Relaxed point defects in ScPt2In2 (P-3m1)

Each is one defect in a periodic cell, named by the atoms that it adds and removes. Nearby atoms may have rearranged, and its site needn't be the most stable one. Unless it was free, the lattice is the bulk crystal's, which may come from another functional.

One Sc vacancy (In20Pt20Sc9), relaxed in r2SCAN:
49
Lattice="6.8771 -3.9705 -5.5005 4.5847 7.941 -5.5005 9.1695 0 5.5005" pbc="T T T"
In 9.241 5.253 -9.111
In 9.156 2.636 -7.427
In 13.772 2.641 -7.428
Pt 6.87 1.327 -6.379
Pt 11.465 1.332 -6.387
Pt 9.175 5.292 -6.397
Pt 13.744 5.289 -6.385
Sc 9.156 -0.008 -5.506
Sc 6.881 3.974 -5.504
Sc 11.454 3.976 -5.516
Sc 16.054 3.967 -5.498
Pt 6.868 -1.273 -4.633
Pt 11.459 -1.318 -4.624
Pt 9.17 2.647 -4.631
Pt 13.749 2.641 -4.64
Pt 18.298 2.625 -4.635
Pt 6.932 6.591 -4.639
In 9.064 -2.707 -3.619
In 6.881 1.329 -3.576
In 11.459 1.324 -3.583
In 16.046 1.293 -3.578
In 9.206 5.306 -3.581
In 13.756 5.275 -3.583
In 4.591 5.416 -3.62
In 16.041 -1.445 -1.88
In 6.875 -1.305 -1.918
In 11.425 -1.335 -1.919
In 9.173 2.646 -1.917
In 13.751 2.641 -1.924
In 4.585 2.678 -1.923
In 11.567 6.678 -1.881
Pt 13.7 -2.62 -0.861
Pt 2.333 1.346 -0.865
Pt 6.882 1.329 -0.86
Pt 11.461 1.323 -0.869
Pt 13.763 5.243 -0.868
Pt 9.173 5.288 -0.876
Sc 4.577 0.004 -0.003
Sc 9.177 -0.005 0.015
Sc 13.75 -0.004 0.004
Sc 6.877 3.97 0
Sc 11.475 3.978 0.005
Pt 6.887 -1.318 0.884
Pt 11.457 -1.322 0.897
Pt 9.166 2.639 0.887
Pt 13.761 2.644 0.879
In 6.859 1.329 1.928
In 11.476 1.334 1.926
In 11.39 -1.282 3.61
